Relaxed structures from a DFT study of amorphous Cu80C20; melt-quenched

They can include metastable forms, forms that only their symmetry keeps from distorting, and reference structures, such as a clean host or a free molecule. Many lattices were held, and may come from another functional. Learned potentials proposed many of the starting structures, and made any amorphous part.

A cell of the glass (28 C and 112 Cu atoms), relaxed in PBEsol with its volume free:
140
Lattice="11.5639 0 0 0 11.5639 0 0 0 11.5639" pbc="T T T"
C 8.867 2.895 0.245
Cu 6.385 10.236 0.222
Cu 10.748 2.438 0.322
Cu 2.476 8.782 0.325
C 1.092 11.202 0.285
Cu 2.549 4.285 0.412
Cu 8.743 9.73 0.367
C 0.499 4.027 0.453
Cu 7.179 6.562 0.615
Cu 4.696 2.983 0.804
Cu 5.105 7.998 0.827
C 4.523 11.029 0.814
C 2.895 6.201 0.946
C 4.137 9.742 0.882
C 0.971 10.009 0.861
Cu 10.582 5.545 0.967
Cu 8.89 0.971 1.123
Cu 1.433 2.165 1.225
C 8.024 3.168 1.253
Cu 6.051 0.724 1.585
Cu 4.541 5.549 1.661
Cu 3.539 0.958 1.784
Cu 9.928 7.965 1.794
Cu 6.63 4.311 1.872
Cu 10.384 10.602 1.905
Cu 7.529 8.457 2.077
Cu 0.54 4.059 2.396
Cu 0.675 8.88 2.416
Cu 7.844 10.878 2.444
Cu 9.553 3.606 2.502
Cu 5.485 9.809 2.522
Cu 1.313 11.307 2.468
Cu 10.953 1.471 2.638
Cu 3.146 3.652 2.693
Cu 8.827 6.052 2.743
Cu 7.503 2.198 2.886
Cu 2.325 5.949 2.9
Cu 6.414 6.528 2.95
Cu 11.334 6.465 3.103
Cu 5.032 2.284 3.176
Cu 4.277 7.575 3.319
C 2.946 0.198 3.525
C 2.411 8.082 3.545
Cu 1.849 1.848 3.635
Cu 3.196 9.842 3.584
Cu 9.282 9.283 3.738
C 7.09 9.574 3.709
Cu 5.167 4.75 3.904
C 1.262 7.503 3.861
Cu 9.007 0.711 4.054
Cu 6.34 0.429 4.179
Cu 11.023 10.996 4.17
Cu 10.755 4.482 4.356
Cu 1.631 4.075 4.636
Cu 7.589 7.855 4.662
Cu 7.617 5.197 4.785
Cu 11.391 8.536 4.763
Cu 8.928 2.976 4.899
Cu 5.461 9.461 4.903
Cu 11.208 1.874 4.991
Cu 6.41 2.887 4.964
Cu 1.687 11.285 4.956
Cu 4.061 0.68 5.061
Cu 9.703 6.815 5.106
Cu 3.871 3.212 5.174
Cu 3.354 5.72 5.333
Cu 5.614 6.73 5.331
Cu 7.766 10.448 5.338
Cu 0.768 6.251 5.439
C 11.322 10.232 6.004
Cu 2.035 1.959 6.059
Cu 2.554 8.855 6.148
Cu 9.977 0.096 6.341
Cu 7.742 1.211 6.29
C 3.872 7.308 6.343
Cu 9.623 9.086 6.34
Cu 9.667 4.874 6.429
C 4.613 8.464 6.36
C 1.027 9.983 6.424
Cu 0.181 3.633 6.526
Cu 5.343 4.623 6.634
Cu 5.781 11.331 6.742
Cu 7.572 3.64 6.873
Cu 5.317 2.187 6.993
Cu 7.435 6.168 7.047
Cu 6.52 8.812 7.017
Cu 2.533 4.248 7.136
Cu 0.359 8.062 7.198
Cu 2.43 11.129 7.22
Cu 9.656 2.494 7.34
Cu 0.228 1.338 7.523
Cu 2.478 6.686 7.648
Cu 0.203 5.684 7.709
Cu 8.045 10.724 7.748
Cu 9.717 6.992 7.821
C 2.214 1.348 7.93
Cu 5.115 6.905 7.927
C 8.478 8.783 7.897
Cu 4.293 9.555 8.008
C 7.724 7.765 8.347
Cu 11.464 10.512 8.354
Cu 4.272 0.537 8.557
C 2.792 2.352 8.607
Cu 6.926 1.417 8.706
Cu 8.998 4.686 8.651
Cu 9.662 0.552 8.777
Cu 1.984 9.187 8.851
Cu 11.148 3.594 8.987
Cu 6.748 3.944 9.02
Cu 4.154 4.994 9.023
C 11.531 8.698 9.164
Cu 6.12 10.643 9.232
C 3.024 3.468 9.315
Cu 1.686 4.912 9.532
Cu 7.43 6.276 9.561
Cu 9.399 9.663 9.56
Cu 2.038 11.548 9.566
Cu 4.877 2.743 9.744
C 5.196 6.362 9.835
C 10.725 7.81 9.804
Cu 0.067 1.421 9.864
Cu 8.98 2.532 9.887
Cu 3.602 7.612 9.87
Cu 10.747 5.828 9.99
Cu 1.199 7.276 10.105
Cu 7.163 8.585 10.262
Cu 3.964 10.085 10.329
Cu 7.963 0.053 10.512
C 0.161 4.316 10.759
C 5.788 7.082 10.789
Cu 5.118 0.674 10.911
Cu 2.916 1.956 10.928
Cu 5.747 4.791 11.09
Cu 8.526 4.778 11.126
Cu 9.253 7.346 11.098
Cu 10.415 11.386 11.099
C 1.297 0.824 11.246
Cu 6.839 2.428 11.189
C 2.39 6.787 11.473
Cu 11.173 8.934 11.493
